Relaxed structures: Mg2PdO4

In Mg2PdO4, every Pd atom was replaced by Ni or Pt. Each began in the structure of Mg2PdO4, and the atoms and the lattice relaxed within its symmetry.

Mg2PdO4 (Cmmm), relaxed in PBEsol (VASP):
{"group": "Cmmm", "cell": {"a": 5.953, "b": 8.475, "c": 3.002}, "sites": [["Mg", "4e", 0.25, 0.25, 0], ["O", "4g", 0.2214, 0.5, 0], ["O", "4j", 0, 0.2634, 0.5], ["Pd", "2c", 0, 0.5, 0.5]]}

Mg2NiO4 (Cmmm), relaxed in PBEsol (VASP):
{"group": "Cmmm", "cell": {"a": 5.918, "b": 8.234, "c": 2.879}, "sites": [["Mg", "4e", 0.25, 0.25, 0], ["Ni", "2c", 0, 0.5, 0.5], ["O", "4g", 0.2063, 0.5, 0], ["O", "4j", 0, 0.2709, 0.5]]}

Mg2PtO4 (Cmmm), relaxed in r2SCAN (VASP):
{"group": "Cmmm", "cell": {"a": 5.947, "b": 8.518, "c": 3.046}, "sites": [["Mg", "4e", 0.25, 0.25, 0], ["O", "4g", 0.2241, 0.5, 0], ["O", "4j", 0, 0.2613, 0.5], ["Pt", "2c", 0, 0.5, 0.5]]}

Mg2NiO4 (Cmmm), held on the lattice of Mg2PdO4, relaxed in HSE06 (VASP):
{"group": "Cmmm", "cell": {"a": 5.956, "b": 8.47, "c": 2.992}, "sites": [["Mg", "4e", 0.25, 0.25, 0], ["Ni", "2c", 0, 0.5, 0.5], ["O", "4g", 0.201, 0.5, 0], ["O", "4j", 0, 0.2776, 0.5]]}

Mg2NiO4 (Cmmm), held on the lattice of Mg2PdO4, relaxed in PBEsol (VASP):
{"group": "Cmmm", "cell": {"a": 5.953, "b": 8.475, "c": 3.002}, "sites": [["Mg", "4e", 0.25, 0.25, 0], ["Ni", "2c", 0, 0.5, 0.5], ["O", "4g", 0.2018, 0.5, 0], ["O", "4j", 0, 0.2756, 0.5]]}

Mg2NiO4 (Cmmm), held on the lattice of Mg2PdO4, relaxed in r2SCAN (VASP):
{"group": "Cmmm", "cell": {"a": 5.937, "b": 8.475, "c": 3.0}, "sites": [["Mg", "4e", 0.25, 0.25, 0], ["Ni", "2c", 0, 0.5, 0.5], ["O", "4g", 0.2037, 0.5, 0], ["O", "4j", 0, 0.2758, 0.5]]}
